Relaxed structures from a DFT study of one Sn atom on free-standing monolayer h-BN with a four-atom hole (one N and its three neighbours) whose 6 rim atoms each carry one H

They can include metastable forms and reference structures, such as a clean host or a free molecule. Learned potentials proposed many of the starting structures, and made any amorphous part.

A slab (B33H6N35Sn), relaxed in r2SCAN+rVV10:
75
Lattice="14.9964 0 0 -7.4982 12.9873 0 0 0 14" pbc="T T F"
H 1.892 0.339 5.008
N -4.844 12.891 5.501
H 7.974 11.217 5.573
N -6.162 10.747 5.802
B -4.935 11.485 5.801
B 3.789 0.7 5.906
N 3.746 2.15 6.062
H 13.732 1.235 6.2
B 5 2.878 6.225
B 8.755 9.37 6.215
N -3.721 10.799 6.158
B -2.483 11.531 6.236
N -2.482 12.977 6.171
B 6.254 0.715 6.322
N -1.259 2.234 6.319
N 6.25 2.16 6.307
B 2.524 2.888 6.281
N 2.505 4.326 6.346
N 5 4.322 6.322
N -4.995 8.651 6.35
B -3.741 9.367 6.322
H 1.24 1.212 6.369
B -0.022 2.919 6.422
B 7.497 2.882 6.442
N 7.497 4.326 6.445
B 6.249 5.05 6.408
B 1.253 5.053 6.441
B 3.755 5.051 6.352
N 3.75 6.491 6.423
N -2.498 8.651 6.444
N -1.245 10.814 6.397
N 1.246 2.215 6.488
N -0.003 4.348 6.469
B 8.745 5.05 6.497
B -1.26 5.057 6.519
N -1.254 6.494 6.519
N 1.251 6.49 6.476
N 6.25 6.496 6.46
N 8.744 6.496 6.466
N 11.243 6.493 6.537
B -2.503 7.213 6.509
B -0.002 7.21 6.503
B 2.5 7.211 6.477
B 4.999 7.215 6.479
B 7.497 7.23 6.465
B 9.996 7.215 6.468
N 2.494 8.649 6.543
N -0.002 8.651 6.503
N 7.498 8.684 6.466
B -1.249 9.373 6.451
B 1.245 9.372 6.541
B -0.002 11.538 6.478
N -0.003 12.982 6.462
B 8.741 0.715 6.58
N 8.743 2.16 6.57
B 9.997 2.877 6.636
B 12.482 2.886 6.558
N 9.994 4.323 6.568
N 12.489 4.331 6.575
B 11.241 5.051 6.577
N 4.994 8.652 6.595
B 3.74 9.368 6.638
N 1.24 10.814 6.571
N 11.249 2.149 6.748
B 6.243 9.375 6.714
B 2.481 11.533 6.7
N 2.48 12.978 6.728
N 3.72 10.801 6.774
B 11.216 0.706 6.94
N 6.168 10.758 7.098
B 4.941 11.5 7.09
N 4.868 12.914 7.315
H 7.018 11.231 7.366
H 13.168 0.391 7.717
Sn 1.263 1.693 8.992

A slab (B33H6N35Sn), relaxed in r2SCAN+rVV10:
75
Lattice="14.9964 0 0 -7.4982 12.9873 0 0 0 14" pbc="T T F"
H 1.262 1.308 5.315
N 1.261 2.295 5.513
B 2.524 2.915 5.829
B 0.038 2.945 5.851
H 13.775 1.231 6.016
N 3.752 2.167 6.033
N 0.015 4.37 5.981
N 2.522 4.352 5.966
B 1.274 5.078 5.991
B 5.01 2.889 6.124
B 3.77 5.06 6.116
N 1.266 6.509 6.086
N 5.02 0.002 6.18
N 7.516 0.002 6.207
B 3.771 0.729 6.239
B 6.267 0.724 6.176
N -1.184 2.227 6.19
N 6.264 2.168 6.196
N 5.018 4.334 6.162
B -1.237 5.064 6.163
N -1.239 6.499 6.2
N 3.766 6.498 6.213
B 0.012 7.221 6.151
B 2.516 7.22 6.181
N 0.01 8.66 6.183
B -1.239 9.38 6.228
B 1.259 9.379 6.226
N -1.231 10.822 6.211
B 0.014 11.545 6.211
B 8.762 0.719 6.322
B 7.516 2.886 6.298
N -2.48 4.328 6.296
B 6.264 5.052 6.313
B -2.487 7.215 6.305
N -2.486 8.654 6.3
N 2.507 8.654 6.265
N 1.258 10.82 6.253
B -2.476 11.544 6.254
N 8.77 2.163 6.363
B 10.025 2.876 6.438
B 12.515 2.89 6.36
N 7.515 4.328 6.351
N 10.019 4.322 6.419
B 8.764 5.049 6.423
B 11.264 5.05 6.383
N -3.734 6.491 6.396
N 6.261 6.492 6.437
B 5.009 7.21 6.392
B -3.733 9.373 6.394
N -3.71 10.811 6.365
B 2.496 11.534 6.423
N 11.286 2.147 6.534
N 8.759 6.494 6.497
B 10.012 7.213 6.485
N -4.984 8.653 6.523
B 3.743 9.361 6.47
H 7.971 11.315 6.471
B -4.945 11.534 6.492
N -4.909 12.961 6.522
N 2.502 12.979 6.45
B 7.506 7.22 6.562
N 4.993 8.64 6.557
B 8.759 9.376 6.625
N -6.166 10.802 6.564
N 3.72 10.794 6.587
B 11.231 0.699 6.718
N 7.497 8.661 6.743
H 1.772 0.462 6.856
B 6.215 9.339 6.891
B 4.896 11.475 7.055
N 4.851 12.902 7.159
N 6.068 10.699 7.341
H 13.109 0.369 7.655
H 6.834 11.147 7.817
Sn -0.34 2.19 8.685

A slab (B33H6N35Sn), relaxed in r2SCAN+rVV10:
75
Lattice="14.9964 0 0 -7.4982 12.9873 0 0 0 14" pbc="T T F"
H 1.263 1.336 4.907
H 13.72 1.268 5.232
N 1.255 2.297 5.204
N -1.258 2.256 5.432
B -0.003 2.947 5.414
B 2.51 2.917 5.529
N 3.745 2.169 5.701
N 0.003 4.364 5.672
N 2.512 4.351 5.696
B 1.258 5.071 5.72
N 5.013 0.002 5.835
N 7.507 0.004 5.837
B 6.26 0.728 5.819
N 6.254 2.172 5.842
B 5.001 2.892 5.792
B 12.501 2.893 5.786
B -1.247 5.064 5.814
B 3.759 5.062 5.829
N 1.258 6.507 5.819
B 3.767 0.732 5.886
B 8.754 0.725 5.927
B 7.506 2.891 5.93
N -2.494 4.337 5.877
N 5.008 4.337 5.85
N -1.245 6.502 5.893
N 3.759 6.502 5.923
B 0.006 7.222 5.861
B 2.507 7.221 5.894
N 0.005 8.662 5.877
B -1.242 9.381 5.913
B 1.254 9.382 5.901
N -1.236 10.824 5.871
N 1.252 10.824 5.897
B -2.476 11.547 5.919
B 0.009 11.548 5.855
N 9.993 0 6.04
N 8.758 2.168 5.961
N 11.272 2.155 6.018
B 10.015 2.882 5.997
N 7.505 4.334 6
N 10.007 4.329 6.016
B 6.256 5.057 5.99
B 11.256 5.051 6.002
B -2.492 7.215 5.995
N -2.49 8.656 6.001
N 2.502 8.66 5.95
B 2.491 11.544 6.038
B 8.755 5.053 6.069
N -3.741 6.493 6.069
N 6.256 6.499 6.125
B 5.003 7.217 6.082
B -3.731 9.371 6.117
B 3.74 9.373 6.127
N -3.71 10.812 6.067
B 11.231 0.719 6.241
N 8.752 6.497 6.188
B 10.009 7.208 6.185
N 4.992 8.652 6.223
N 3.719 10.811 6.202
N -4.917 12.96 6.167
B 7.5 7.221 6.267
N -4.983 8.651 6.266
B -4.917 11.544 6.27
H 7.995 11.297 6.406
H 1.763 0.475 6.472
N 7.494 8.666 6.482
B 8.77 9.353 6.459
B 6.206 9.354 6.575
N -6.133 10.807 6.573
B 4.898 11.51 6.638
N 4.868 12.942 6.681
H 13.181 0.451 7.004
N 6.061 10.734 6.965
H 6.726 11.143 7.612
Sn -5.948 11.071 9.093

A slab (B33H6N35Sn), relaxed in r2SCAN+rVV10:
75
Lattice="14.9964 0 0 -7.4982 12.9873 0 0 0 14" pbc="T T F"
H 1.223 1.456 5.004
N 1.226 2.336 5.492
H 13.683 1.285 5.571
N -1.291 2.268 5.793
B -0.038 2.961 5.79
B 2.481 2.922 5.897
N 3.716 2.16 6.058
N -0.026 4.356 6.141
B 4.973 2.882 6.219
B 12.474 2.887 6.205
N 2.48 4.341 6.159
B 1.227 5.063 6.219
H 7.916 11.267 6.195
B 3.744 0.733 6.28
B 6.233 0.718 6.346
N 6.224 2.16 6.317
N 4.977 4.324 6.299
N 12.474 4.328 6.335
B 3.727 5.05 6.31
B -1.276 5.055 6.304
N -6.212 10.772 6.308
N -2.519 12.985 6.342
H 1.651 0.46 6.374
B 7.479 2.879 6.402
N 7.476 4.321 6.437
B 6.226 5.043 6.433
N -1.274 6.49 6.423
N 1.226 6.494 6.377
N 3.724 6.486 6.448
B -0.025 7.211 6.429
B -5 11.5 6.414
B -2.515 11.538 6.431
N -0.021 12.981 6.415
B 8.729 0.713 6.472
N 11.251 2.143 6.458
N 8.731 2.156 6.454
B 9.991 2.869 6.457
N 9.979 4.316 6.454
B 8.727 5.04 6.486
B 11.227 5.041 6.452
N 11.225 6.482 6.519
B -2.522 7.204 6.488
B 2.474 7.208 6.461
N -2.52 8.646 6.498
N -0.026 8.652 6.482
B -3.768 9.359 6.502
B -1.274 9.372 6.484
B 1.222 9.371 6.524
B 8.721 9.358 6.544
N -3.753 10.802 6.456
N -1.271 10.817 6.462
N 1.22 10.814 6.529
B -0.023 11.538 6.465
N -4.976 12.95 6.492
N 6.223 6.483 6.559
N 8.722 6.485 6.555
B 4.971 7.203 6.568
B 7.471 7.211 6.623
B 9.975 7.201 6.56
N 2.468 8.646 6.554
N 9.976 8.642 6.557
B 2.465 11.533 6.627
N 2.472 12.978 6.588
B 11.221 0.711 6.708
N 4.962 8.637 6.715
N 7.467 8.659 6.735
B 3.711 9.361 6.687
N 3.697 10.8 6.764
B 6.201 9.352 6.929
B 4.912 11.507 7.082
N 4.883 12.941 7.092
N 6.101 10.736 7.307
H 13.216 0.452 7.362
H 6.903 11.198 7.711
Sn 2.078 0.228 8.996

A slab (B33H6N35Sn), relaxed in r2SCAN+rVV10:
75
Lattice="14.9964 0 0 -7.4982 12.9873 0 0 0 14" pbc="T T F"
H 1.25 1.296 5.331
N 1.248 2.284 5.523
B 0.024 2.937 5.85
B 2.512 2.906 5.833
H 13.762 1.223 6.008
N 3.74 2.159 6.037
N 2.51 4.344 5.963
N 0.001 4.362 5.972
B 1.261 5.069 5.985
B 4.997 2.88 6.127
B 3.758 5.052 6.115
N 1.253 6.501 6.08
B -0.001 7.213 6.145
B 3.759 0.72 6.24
B 6.254 0.715 6.176
N -1.197 2.218 6.187
N 6.252 2.16 6.198
N 5.005 4.325 6.164
B -1.25 5.056 6.157
N -1.252 6.491 6.194
N 3.753 6.49 6.21
B 2.503 7.211 6.176
N -0.003 8.652 6.177
B -1.251 9.371 6.224
B 1.247 9.37 6.221
N -1.244 10.813 6.208
N 1.245 10.812 6.249
B 0.002 11.537 6.208
N -2.49 12.98 6.179
N 0.005 12.981 6.206
B 8.75 0.711 6.322
B 7.503 2.878 6.3
N -2.493 4.32 6.294
B 6.252 5.043 6.314
B -2.5 7.207 6.301
N -2.498 8.645 6.296
N 2.494 8.646 6.26
B -2.488 11.536 6.252
N 8.757 2.155 6.364
B 10.012 2.868 6.44
B 12.503 2.882 6.359
N 7.503 4.32 6.352
N 10.006 4.314 6.42
B 8.751 5.041 6.424
B 11.251 5.042 6.382
N 6.249 6.483 6.437
N 11.25 6.482 6.394
B 4.996 7.202 6.39
B -3.745 9.364 6.391
N -3.722 10.802 6.362
B 2.483 11.525 6.42
N 2.489 12.971 6.448
N 11.274 2.139 6.536
N 8.747 6.485 6.497
B 10 7.204 6.484
N 10.001 8.644 6.521
B 3.731 9.352 6.466
H 7.96 11.308 6.473
B -4.957 11.525 6.49
N -4.921 12.951 6.522
B 7.493 7.211 6.561
N 4.98 8.631 6.554
B 8.747 9.367 6.624
N -6.178 10.794 6.563
N 3.708 10.785 6.583
B 11.218 0.69 6.717
N 7.485 8.653 6.742
H 1.76 0.448 6.863
B 6.202 9.331 6.89
B 4.883 11.466 7.052
N 4.838 12.893 7.156
N 6.055 10.69 7.34
H 13.097 0.359 7.654
H 6.82 11.138 7.818
Sn -0.31 2.139 8.669

A slab (B33H6N35Sn), relaxed in r2SCAN+rVV10:
75
Lattice="14.9964 0 0 -7.4982 12.9873 0 0 0 14" pbc="T T F"
Sn 0.835 0.437 5.002
H 1.301 2.796 5.667
N 1.26 2.353 6.598
H 13.754 1.287 6.923
B 2.538 2.913 7.207
B -0.009 2.957 7.151
N -1.224 2.238 7.273
N 3.737 2.149 7.437
N 0.013 4.342 7.515
N 2.523 4.328 7.471
H 7.984 11.243 7.488
B 3.755 0.695 7.602
B 5.003 2.865 7.609
B 1.268 5.055 7.559
H 1.679 0.429 7.682
B 6.259 0.697 7.715
N 6.254 2.143 7.703
B 12.518 2.864 7.656
N 5.012 4.307 7.684
B -1.24 5.039 7.717
B 3.771 5.038 7.665
N 1.264 6.477 7.735
N -4.94 12.929 7.745
N -2.488 12.967 7.689
N 8.766 2.138 7.849
B 7.512 2.859 7.795
N -2.48 4.304 7.773
N 7.512 4.302 7.84
B 6.264 5.026 7.825
N -1.237 6.472 7.832
N 3.761 6.469 7.812
B 0.01 7.195 7.813
B 2.513 7.194 7.821
N -6.177 10.758 7.775
N -1.236 10.799 7.844
B -4.964 11.501 7.793
B -2.483 11.521 7.805
B 0.009 11.52 7.841
N 0.01 12.964 7.793
B 8.76 0.693 7.859
N 11.291 2.123 7.876
B 10.027 2.85 7.867
N 10.018 4.296 7.879
B 8.764 5.022 7.902
B 11.264 5.022 7.884
N 6.259 6.464 7.949
B -2.487 7.189 7.913
B 5.008 7.186 7.948
N -2.484 8.628 7.922
N 0.009 8.633 7.867
N 2.503 8.627 7.924
B -3.734 9.349 7.936
B -1.24 9.356 7.88
B 1.256 9.354 7.898
N -3.717 10.788 7.873
N 1.253 10.795 7.907
N 8.759 6.465 7.977
N 11.264 6.462 7.953
B 7.507 7.193 8.026
B 10.012 7.185 7.997
N 10.014 8.624 8.011
B 8.758 9.347 7.984
B 2.498 11.513 8.013
N 2.504 12.958 7.981
B 11.254 0.686 8.106
N 4.994 8.616 8.101
N 7.501 8.638 8.138
B 3.745 9.342 8.067
N 3.727 10.778 8.155
B 6.234 9.331 8.313
B 4.945 11.484 8.464
N 4.912 12.916 8.487
H 13.258 0.429 8.699
N 6.129 10.713 8.685
H 6.963 11.182 8.998

A slab (B33H6N35Sn), relaxed in r2SCAN+rVV10:
75
Lattice="14.9964 0 0 -7.4982 12.9873 0 0 0 14" pbc="T T F"
Sn 13.661 2.012 5.256
H 1.264 1.536 7.09
H 13.058 0.129 7.303
H 8.114 11.191 7.399
N -1.232 2.311 7.74
N 1.268 2.364 7.665
B 0.03 3.026 7.876
N -6.112 10.732 7.853
H 13.825 1.343 8.021
N 4.895 12.873 8.026
B 2.522 2.935 8.076
B 12.475 2.926 8.059
B -4.93 11.488 8.117
B 3.76 0.711 8.241
B 11.223 0.698 8.21
N 3.744 2.166 8.199
N 11.255 2.154 8.167
B 8.771 9.348 8.207
N -4.927 12.91 8.164
H 1.686 0.385 8.258
B 10.003 2.878 8.325
N -2.504 4.346 8.266
N 0.007 4.389 8.272
B 6.251 0.718 8.448
N 6.247 2.162 8.419
N 8.752 2.161 8.421
B 4.995 2.882 8.358
B 7.499 2.882 8.433
N 2.507 4.346 8.382
N 5.001 4.325 8.442
N 7.5 4.324 8.439
N 10 4.322 8.373
B 8.748 5.044 8.426
B -1.254 5.074 8.374
B 1.264 5.079 8.425
B 11.241 5.054 8.386
N 8.749 6.487 8.444
B 7.5 7.215 8.446
N -4.986 8.64 8.427
N 7.502 8.661 8.365
N -3.707 10.79 8.374
B 4.932 11.494 8.405
N -2.489 12.981 8.379
B 8.745 0.72 8.502
B 6.251 5.047 8.472
B 3.756 5.053 8.495
N 6.252 6.49 8.509
N 11.248 6.487 8.504
B 9.999 7.205 8.474
B -3.732 9.357 8.459
B 6.243 9.367 8.496
N 6.158 10.791 8.525
B -2.484 11.536 8.468
N 2.493 12.985 8.504
N 7.498 -0.001 8.553
N -1.251 6.495 8.568
N 1.253 6.499 8.623
N 3.752 6.488 8.614
B -2.5 7.209 8.564
B 0 7.215 8.646
B 5.001 7.207 8.574
N -2.491 8.645 8.592
N 4.994 8.645 8.59
N -1.245 10.818 8.619
N 3.707 10.796 8.628
B -0.004 11.544 8.63
B 2.479 11.539 8.609
B 2.503 7.211 8.673
N 2.493 8.647 8.744
N -0.002 8.653 8.717
B -1.248 9.375 8.651
B 1.246 9.375 8.732
B 3.739 9.36 8.679
N 1.238 10.82 8.696
H 6.997 11.325 8.653
